Relaxed structures from a DFT study of an adlayer of C2H5 on Pt(111)

They can include metastable forms and reference structures, such as a clean host or a free molecule. Learned potentials proposed many of the starting structures, and made any amorphous part.

A slab (C26H65Pt76), relaxed in rev-vdW-DF2 with the first 38 atoms held:
167
Lattice="12.1874 0 0 -6.0937 10.5546 0 0 0 25" pbc="T T F"
Pt 0 0 6
Pt 4.811 0.555 6
Pt 9.622 1.111 6
Pt 2.245 1.667 6
Pt 7.056 2.222 6
Pt -0.321 2.777 6
Pt 4.49 3.333 6
Pt 9.301 3.889 6
Pt 1.924 4.444 6
Pt 6.735 5 6
Pt -0.641 5.555 6
Pt 4.169 6.111 6
Pt -3.207 6.666 6
Pt 1.604 7.222 6
Pt 6.414 7.777 6
Pt -0.962 8.333 6
Pt 3.849 8.888 6
Pt -3.528 9.444 6
Pt 1.283 9.999 6
Pt 3.207 0.37 8.283
Pt 8.018 0.926 8.283
Pt 0.641 1.481 8.283
Pt 5.452 2.037 8.283
Pt 10.263 2.592 8.283
Pt 2.886 3.148 8.283
Pt 7.697 3.703 8.283
Pt 0.321 4.259 8.283
Pt 5.132 4.814 8.283
Pt -2.245 5.37 8.283
Pt 2.566 5.925 8.283
Pt 7.377 6.481 8.283
Pt 0 7.036 8.283
Pt 4.811 7.592 8.283
Pt -2.566 8.147 8.283
Pt 2.245 8.703 8.283
Pt -5.132 9.258 8.283
Pt -0.321 9.814 8.283
Pt 4.49 10.369 8.283
Pt 6.373 0.799 10.524
Pt 8.344 5.108 10.537
Pt 5.734 6.279 10.532
Pt -1.566 6.742 10.464
Pt -4.149 7.975 10.492
Pt 0.671 8.469 10.477
Pt 5.464 9.137 10.517
Pt -1.951 9.655 10.523
Pt 2.919 10.202 10.46
Pt 11.323 1.318 10.599
Pt 8.635 2.413 10.586
Pt 6.059 3.556 10.572
Pt 3.462 4.658 10.585
Pt 3.19 7.392 10.594
Pt 1.624 0.207 10.699
Pt 3.819 1.837 10.652
Pt -1.265 4.004 10.681
Pt 0.966 5.677 10.704
Pt 1.299 2.958 10.753
Pt 6.388 7.823 12.641
Pt -0.988 8.222 12.591
Pt 1.305 10.052 12.609
Pt 9.675 1.113 12.701
Pt -3.184 6.565 12.653
Pt 4.42 3.454 12.752
Pt 3.837 8.977 12.798
Pt 6.814 5.051 12.931
Pt 4.863 0.32 13.013
Pt 6.872 2.317 12.952
Pt -0.698 5.55 13.019
Pt 4.165 6.255 13.011
Pt 1.576 7.325 13.026
Pt -3.507 9.362 12.993
Pt -6.057 10.551 13.147
Pt 2.283 1.634 13.18
Pt -0.281 2.81 13.217
Pt 9.274 3.678 13.15
Pt 1.944 4.537 13.236
H 6.349 6.751 14.666
H -2.588 7.643 14.699
H 0.314 9.594 14.699
H 5.429 1.493 14.835
H -4.338 7.778 14.761
C 3.569 9.235 14.814
H 9.434 0.839 14.911
C 6.755 5.764 14.909
H -0.031 7.619 14.928
C -3.42 8.345 14.874
H -1.34 9.069 14.919
C 6.248 2.187 14.966
C -0.689 9.94 14.955
H 1.834 10.5 14.973
H 3.296 0.329 15.093
H 3.871 1.982 15.073
H 7.766 3.819 15.112
H -1.359 4.418 15.083
C -0.78 5.317 15.103
C 4.046 6.311 15.124
C 1.02 7.415 15.101
H 3.011 8.357 15.078
H 6.453 8.942 15.061
C 2.986 1.364 15.19
H 10.872 1.7 15.209
C 8.798 3.545 15.247
H 3.248 3.688 15.239
H 0.24 4.982 15.237
H 4.19 5.244 15.245
H 5.921 5.152 15.22
H 1.138 6.354 15.246
H 2.988 6.504 15.207
H 4.566 9.151 15.204
C -5.754 10.026 15.202
H 7.109 1.593 15.261
H 0.424 1.67 15.313
C -0.436 2.329 15.29
H 1.554 3.306 15.347
C 2.256 4.125 15.324
H -4.726 10.358 15.268
C 2.881 10.464 15.294
H 9.336 4.45 15.486
H 4.899 3.671 15.847
H -3.468 6.179 15.754
H 5.588 7.696 15.99
C 5.804 3.103 16.09
C 7.709 5.944 16.066
H -1.402 7.227 16.093
C -1.198 6.173 16.292
C 4.776 7.024 16.27
C -3.344 8.832 16.32
C 1.426 8.084 16.407
H 1.461 9.168 16.415
C -0.638 10.464 16.394
H 2.902 10.515 16.398
H 10.9 0.33 16.503
C 8.857 2.635 16.476
H 6.549 3.792 16.49
H -2.771 9.741 16.467
C 5.743 10.331 16.543
H 6.419 0.369 16.645
C 2.456 1.582 16.614
H 7.988 1.987 16.599
H 9.734 2.011 16.609
C -0.478 3.079 16.62
H 4.674 0.621 16.671
H 1.492 2.066 16.733
C 2.2 4.852 16.674
H 7.357 6.797 16.666
H -1.344 3.709 16.802
H 0.394 3.685 16.834
H 7.747 5.094 16.758
H -2.077 5.756 16.799
H 2.359 7.704 16.832
H -4.332 8.984 16.766
H 5.529 2.451 16.939
H 3.08 5.449 16.917
H 1.323 5.478 16.864
H 4.083 7.627 16.87
H -2.85 8.064 16.935
H 5.218 6.279 16.95
H -0.403 6.159 17.052
H 0.641 7.809 17.134
H 5.517 9.392 17.073
H -0.754 9.596 17.063
H 0.319 0.349 17.194
H 2.386 0.633 17.16
H 3.174 2.212 17.166
H -0.511 2.3 17.405
H 8.843 3.315 17.351
H 2.174 4.059 17.442

A slab (C26H65Pt76), relaxed in rev-vdW-DF2 with the first 38 atoms held:
167
Lattice="12.1874 0 0 -6.0937 10.5546 0 0 0 25" pbc="T T F"
Pt 0 0 6
Pt 4.811 0.555 6
Pt 9.622 1.111 6
Pt 2.245 1.667 6
Pt 7.056 2.222 6
Pt -0.321 2.777 6
Pt 4.49 3.333 6
Pt 9.301 3.889 6
Pt 1.924 4.444 6
Pt 6.735 5 6
Pt -0.641 5.555 6
Pt 4.169 6.111 6
Pt -3.207 6.666 6
Pt 1.604 7.222 6
Pt 6.414 7.777 6
Pt -0.962 8.333 6
Pt 3.849 8.888 6
Pt -3.528 9.444 6
Pt 1.283 9.999 6
Pt 3.207 0.37 8.283
Pt 8.018 0.926 8.283
Pt 0.641 1.481 8.283
Pt 5.452 2.037 8.283
Pt 10.263 2.592 8.283
Pt 2.886 3.148 8.283
Pt 7.697 3.703 8.283
Pt 0.321 4.259 8.283
Pt 5.132 4.814 8.283
Pt -2.245 5.37 8.283
Pt 2.566 5.925 8.283
Pt 7.377 6.481 8.283
Pt 0 7.036 8.283
Pt 4.811 7.592 8.283
Pt -2.566 8.147 8.283
Pt 2.245 8.703 8.283
Pt -5.132 9.258 8.283
Pt -0.321 9.814 8.283
Pt 4.49 10.369 8.283
Pt 6.376 0.809 10.513
Pt 8.346 5.095 10.519
Pt 5.729 6.27 10.515
Pt -1.553 6.751 10.471
Pt 3.18 7.362 10.538
Pt -4.137 7.99 10.474
Pt 0.664 8.486 10.455
Pt 5.481 9.153 10.471
Pt -1.959 9.689 10.532
Pt 2.922 10.25 10.475
Pt 3.808 1.84 10.646
Pt 8.714 2.391 10.635
Pt 6.08 3.553 10.58
Pt 3.478 4.628 10.62
Pt 1.604 0.223 10.738
Pt 11.275 1.311 10.749
Pt -1.226 3.998 10.662
Pt 0.973 5.661 10.685
Pt 1.297 2.938 10.782
Pt -3.185 6.578 12.611
Pt 6.38 7.818 12.596
Pt -0.985 8.301 12.584
Pt 3.842 8.911 12.639
Pt 1.275 10.033 12.601
Pt 4.447 3.349 12.793
Pt 6.981 2.291 12.866
Pt 6.726 5.112 12.939
Pt 1.566 7.325 12.913
Pt 9.378 3.768 13.008
Pt -0.654 5.551 13.023
Pt 4.114 6.17 13.032
Pt -3.491 9.339 13.012
Pt 4.833 0.499 13.055
Pt 9.564 1.068 13.143
Pt 6.03 10.478 13.153
Pt 2.224 1.581 13.276
Pt -0.235 2.757 13.297
Pt 1.972 4.478 13.286
H 6.239 7.003 14.662
H -4.068 7.514 14.737
H -2.322 7.71 14.713
H 0.263 9.868 14.722
H 7.811 4.327 14.818
H -0.008 7.937 14.788
H 4.021 8.058 14.797
H 2.054 10.314 14.792
C 6.904 2.188 14.924
H -2.97 5.346 14.885
C 6.522 5.978 14.92
C 1.03 7.648 14.942
C -3.271 8.245 14.869
H 6.422 8.632 14.944
H -1.377 9.324 14.937
C 9.116 0.204 15.049
C 8.882 4.314 14.966
H 2.838 6.784 15.044
C 3.891 6.986 15.022
H 3.744 9.944 15.001
C -0.744 10.204 14.985
H 3.061 0.124 15.134
H 6.786 1.128 15.058
C -0.675 5.368 15.115
H 5.583 5.462 15.068
C 6.292 9.701 15.126
H 3.766 1.715 15.235
H 7.931 2.419 15.154
H -1.233 4.45 15.185
H 0.359 5.073 15.249
H 1.039 6.596 15.186
C 2.827 1.17 15.291
H 0.242 1.367 15.31
H 10.753 1.852 15.272
C -0.415 2.227 15.336
C 2.538 4.266 15.334
H 3.631 4.294 15.254
H -4.9 10.11 15.264
H 2.237 3.23 15.433
H 4.903 2.764 15.566
H 6.1 4.024 15.735
C 5.954 2.954 15.798
H -0.894 7.356 16.139
C 1.583 8.398 16.137
C 7.285 6.031 16.246
H 8.364 6.059 16.184
C -1.122 6.294 16.233
H 2.664 8.511 16.16
H 9.766 2.848 16.335
C 9.15 3.733 16.34
C -3.293 8.72 16.317
H 1.155 9.384 16.27
C 5.392 0.13 16.445
H -2.192 6.22 16.429
C 4.457 6.741 16.415
C 5.544 9.833 16.437
C 9.018 0.686 16.497
H 4.594 9.298 16.485
H -2.597 9.522 16.533
C 2.126 5.011 16.599
H 2.311 6.078 16.608
H 5.373 7.288 16.599
H 6.361 0.543 16.735
H 4.642 0.862 16.738
C 2.283 1.301 16.711
H 8.153 1.316 16.704
C -0.18 2.923 16.664
H 4.611 5.692 16.699
H -4.274 9.028 16.674
H 11.472 0.305 16.757
H 8.21 3.462 16.836
H -0.713 3.849 16.85
H 7.019 6.955 16.771
H 1.244 1.006 16.862
H 9.897 1.195 16.891
H 6.111 2.672 16.858
H 0.865 3.088 16.868
H 1.091 4.874 16.902
H 7.014 5.201 16.912
H -2.553 4.461 17.002
H 1.305 7.822 17.041
H -2.984 7.882 16.96
H 2.442 2.292 17.149
H 3.732 7.146 17.142
H -0.847 9.8 17.089
H 2.815 10.341 17.126
H -0.618 5.971 17.165
H 6.178 9.37 17.219
H 2.861 0.608 17.343
H 2.744 4.591 17.418
H -0.527 2.223 17.453

A slab (C26H65Pt76), relaxed in rev-vdW-DF2 with the first 38 atoms held:
167
Lattice="12.1874 0 0 -6.0937 10.5546 0 0 0 25" pbc="T T F"
Pt 0 0 6
Pt 4.811 0.555 6
Pt 9.622 1.111 6
Pt 2.245 1.667 6
Pt 7.056 2.222 6
Pt -0.321 2.777 6
Pt 4.49 3.333 6
Pt 9.301 3.889 6
Pt 1.924 4.444 6
Pt 6.735 5 6
Pt -0.641 5.555 6
Pt 4.169 6.111 6
Pt -3.207 6.666 6
Pt 1.604 7.222 6
Pt 6.414 7.777 6
Pt -0.962 8.333 6
Pt 3.849 8.888 6
Pt -3.528 9.444 6
Pt 1.283 9.999 6
Pt 3.207 0.37 8.283
Pt 8.018 0.926 8.283
Pt 0.641 1.481 8.283
Pt 5.452 2.037 8.283
Pt 10.263 2.592 8.283
Pt 2.886 3.148 8.283
Pt 7.697 3.703 8.283
Pt 0.321 4.259 8.283
Pt 5.132 4.814 8.283
Pt -2.245 5.37 8.283
Pt 2.566 5.925 8.283
Pt 7.377 6.481 8.283
Pt 0 7.036 8.283
Pt 4.811 7.592 8.283
Pt -2.566 8.147 8.283
Pt 2.245 8.703 8.283
Pt -5.132 9.258 8.283
Pt -0.321 9.814 8.283
Pt 4.49 10.369 8.283
Pt 6.396 0.814 10.531
Pt 8.338 5.1 10.527
Pt 5.728 6.276 10.522
Pt -1.571 6.742 10.466
Pt -4.141 7.979 10.483
Pt 0.664 8.489 10.464
Pt 5.481 9.141 10.49
Pt -1.944 9.67 10.518
Pt 2.927 10.227 10.48
Pt 3.829 1.846 10.64
Pt 6.078 3.558 10.584
Pt 3.457 4.641 10.589
Pt 3.184 7.367 10.55
Pt 1.632 0.227 10.661
Pt 11.257 1.318 10.673
Pt 8.677 2.382 10.677
Pt 1.291 2.94 10.729
Pt -1.27 4.004 10.688
Pt 0.942 5.662 10.681
Pt -3.193 6.58 12.643
Pt 6.388 7.827 12.63
Pt -1.001 8.24 12.579
Pt 1.326 10.028 12.614
Pt 3.856 8.87 12.7
Pt 4.4 3.413 12.766
Pt 6.755 5.128 12.939
Pt 1.573 7.303 12.9
Pt 4.872 0.407 12.98
Pt 6.872 2.358 12.977
Pt 4.133 6.137 13.026
Pt -3.467 9.383 12.972
Pt -6.022 10.526 12.997
Pt 9.649 0.954 13.052
Pt -0.223 2.759 13.149
Pt 9.247 3.721 13.06
Pt -0.728 5.535 13.068
Pt 2.314 1.659 13.245
Pt 1.881 4.538 13.231
H 6.166 6.97 14.643
H 0.362 9.711 14.577
H -2.683 7.623 14.715
H 0.009 7.809 14.79
H -4.406 7.967 14.798
H 8.009 0.263 14.897
H 5.604 1.523 14.916
C 6.611 5.999 14.899
C 1.052 7.539 14.917
H 3.946 7.854 14.875
C -3.426 8.419 14.89
H -1.287 9.181 14.868
C -0.631 10.051 14.889
C 6.31 2.33 15.022
H -1.749 3.07 15.024
H 7.618 4.084 14.985
H 9.037 5.084 15.044
C -5.669 10.36 15.03
H 3.39 0.381 15.112
C 8.966 0.757 15.078
H 11.021 1.477 15.068
H 8.793 1.824 15.115
C -0.843 2.503 15.134
C 8.683 4.067 15.129
H 5.771 5.361 15.133
H 2.835 6.522 15.078
C 3.875 6.777 15.065
H -4.607 10.193 15.097
H 3.888 2.067 15.195
H 3.404 4.335 15.209
C -0.818 5.43 15.178
H 1.068 6.498 15.198
C 3.037 1.394 15.268
H 2.023 3.264 15.336
C 2.321 4.303 15.303
H -1.484 4.602 15.297
H 0.177 5.026 15.307
H 0.26 0.796 15.42
H 7.227 1.933 15.45
H 4.721 9.285 15.502
H 4.797 3.771 15.605
H 6.187 8.334 15.602
C 5.768 9.318 15.787
H 1.617 9.427 15.851
C 5.689 3.285 16.004
H -3.665 6.356 15.985
H -1.244 7.479 15.993
C 1.634 8.361 16.03
C 7.463 6.197 16.147
C -1.139 6.432 16.282
H 2.65 8.097 16.308
C -3.267 8.931 16.32
C -0.488 10.536 16.338
H 6.351 4.05 16.405
C 4.446 6.484 16.449
C 9.479 0.339 16.451
H 6.592 0.409 16.547
C -0.215 2.774 16.48
H 0.853 2.902 16.465
C 8.95 3.525 16.544
H -2.493 9.675 16.463
C 1.941 4.973 16.627
H 3.41 9.824 16.641
H 4.868 0.715 16.666
H 10.455 0.741 16.728
C 2.508 1.472 16.702
H 9.622 2.681 16.657
H 4.564 5.426 16.703
H 2.083 6.048 16.698
H 5.375 6.994 16.676
H 7.124 7.1 16.674
H -4.192 9.334 16.739
H -2.065 6.152 16.803
H 1.548 0.984 16.882
H 5.357 2.69 16.877
H 7.357 5.378 16.868
H 1.012 8.183 16.928
H 5.819 9.506 16.878
H 8.005 3.218 17.017
H -0.649 3.658 16.962
H 0.932 4.762 16.975
H -0.344 6.413 17.045
H -2.987 8.083 16.963
H -0.591 9.658 16.997
H 2.481 2.483 17.119
H 8.754 0.757 17.178
H -0.4 1.93 17.168
H 9.371 4.327 17.173
H 3.725 6.878 17.186
H 3.225 0.923 17.336
H 2.622 4.539 17.385

A slab (C26H65Pt76), relaxed in rev-vdW-DF2 with the first 38 atoms held:
167
Lattice="12.1874 0 0 -6.0937 10.5546 0 0 0 25" pbc="T T F"
Pt 0 0 6
Pt 4.811 0.555 6
Pt 9.622 1.111 6
Pt 2.245 1.667 6
Pt 7.056 2.222 6
Pt -0.321 2.777 6
Pt 4.49 3.333 6
Pt 9.301 3.889 6
Pt 1.924 4.444 6
Pt 6.735 5 6
Pt -0.641 5.555 6
Pt 4.169 6.111 6
Pt -3.207 6.666 6
Pt 1.604 7.222 6
Pt 6.414 7.777 6
Pt -0.962 8.333 6
Pt 3.849 8.888 6
Pt -3.528 9.444 6
Pt 1.283 9.999 6
Pt 3.207 0.37 8.283
Pt 8.018 0.926 8.283
Pt 0.641 1.481 8.283
Pt 5.452 2.037 8.283
Pt 10.263 2.592 8.283
Pt 2.886 3.148 8.283
Pt 7.697 3.703 8.283
Pt 0.321 4.259 8.283
Pt 5.132 4.814 8.283
Pt -2.245 5.37 8.283
Pt 2.566 5.925 8.283
Pt 7.377 6.481 8.283
Pt 0 7.036 8.283
Pt 4.811 7.592 8.283
Pt -2.566 8.147 8.283
Pt 2.245 8.703 8.283
Pt -5.132 9.258 8.283
Pt -0.321 9.814 8.283
Pt 4.49 10.369 8.283
Pt 6.373 0.8 10.513
Pt 8.342 5.124 10.523
Pt 5.71 6.291 10.53
Pt -1.557 6.741 10.468
Pt -4.158 7.982 10.497
Pt 0.677 8.451 10.472
Pt 5.451 9.135 10.515
Pt -1.949 9.655 10.522
Pt 2.911 10.203 10.453
Pt 11.332 1.313 10.605
Pt 3.821 1.833 10.646
Pt 8.649 2.422 10.555
Pt 6.054 3.576 10.572
Pt 3.461 4.652 10.611
Pt 3.186 7.369 10.636
Pt 1.622 0.207 10.714
Pt -1.238 4.001 10.669
Pt 0.971 5.67 10.719
Pt 1.31 2.951 10.776
Pt -3.167 6.596 12.641
Pt 6.336 7.831 12.633
Pt -0.976 8.238 12.591
Pt 1.283 10.034 12.594
Pt 9.678 1.14 12.689
Pt 4.418 3.397 12.769
Pt 3.804 8.988 12.785
Pt 6.936 2.319 12.867
Pt 6.787 5.121 12.903
Pt 4.865 0.37 13.018
Pt 9.311 3.744 13.027
Pt -0.694 5.53 13.042
Pt -3.49 9.395 12.992
Pt 1.569 7.305 13.07
Pt 2.291 1.637 13.235
Pt 4.113 6.126 13.165
Pt -6.058 10.496 13.179
Pt -0.243 2.762 13.265
Pt 1.924 4.521 13.292
H 6.346 7.003 14.641
H -2.492 7.721 14.687
H 0.343 9.64 14.685
H 9.327 1.039 14.84
H 5.83 1.364 14.844
H -4.232 7.829 14.768
C 3.462 9.418 14.773
C 6.481 2.22 14.903
H 7.712 4.015 14.924
C 6.734 5.995 14.856
C -3.33 8.41 14.88
H 7.842 0.128 15.003
H -0.051 7.692 14.973
H 2.869 8.564 15.033
H -1.31 9.149 14.958
C -0.647 10.007 14.965
H 3.347 0.338 15.095
H 3.935 1.99 15.138
C 8.772 3.906 15.071
H -1.351 4.319 15.131
H 9.177 4.903 15.142
C -0.797 5.239 15.117
H 5.864 5.408 15.101
C 0.993 7.45 15.138
H 6.481 8.794 15.08
C 3.044 1.37 15.223
H 10.877 1.648 15.229
H 4.996 3.744 15.239
H 0.23 4.935 15.246
H 4.612 7.569 15.179
H 4.451 9.312 15.171
C 6.404 9.873 15.231
C 8.9 0.108 15.263
H 0.422 1.472 15.302
H 7.432 1.904 15.317
C -0.379 2.2 15.326
H 1.059 6.39 15.317
C 4.091 6.624 15.284
H 3.026 6.794 15.299
H -4.777 10.264 15.319
H 1.745 3.25 15.394
H 3.325 4.012 15.356
C 2.254 4.204 15.37
C 5.786 3.215 15.789
H -3.541 6.363 15.904
H -1.479 7.162 16.002
C 7.608 6.128 16.094
H 6.439 3.959 16.246
C -1.238 6.133 16.265
C -3.247 8.893 16.33
C 5.541 0.009 16.393
H 8.985 0.182 16.365
H 9.609 2.267 16.357
C 8.983 3.154 16.383
C 1.437 8.156 16.42
H 1.392 9.24 16.402
H -2.699 9.815 16.479
H 10.982 0.281 16.599
H 6.525 0.438 16.62
H 4.806 0.773 16.646
C 2.494 1.521 16.638
H 5.304 2.686 16.631
C 4.526 6.047 16.636
C 5.671 10.076 16.576
C -0.317 2.857 16.704
C 1.914 4.947 16.66
H 2.271 5.963 16.746
H 7.225 6.98 16.68
H 1.468 1.184 16.784
H 8.021 2.839 16.811
H 4.359 4.979 16.8
H 7.573 5.254 16.757
H -2.106 5.715 16.791
H 2.431 7.883 16.795
H -4.23 9.017 16.793
H -0.876 3.775 16.858
H 0.86 4.951 16.922
H 5.557 6.266 16.894
H -2.723 8.138 16.937
H 5.217 9.135 16.926
H 2.589 2.533 17.038
H 0.696 3.025 17.046
H -0.445 6.209 17.023
H 9.428 3.829 17.129
H -0.709 9.728 17.093
H 0.718 7.832 17.197
H 3.092 0.888 17.315
H -5.783 10.37 17.346
H -0.748 2.126 17.413
H 3.927 6.567 17.406
H 2.416 4.396 17.478
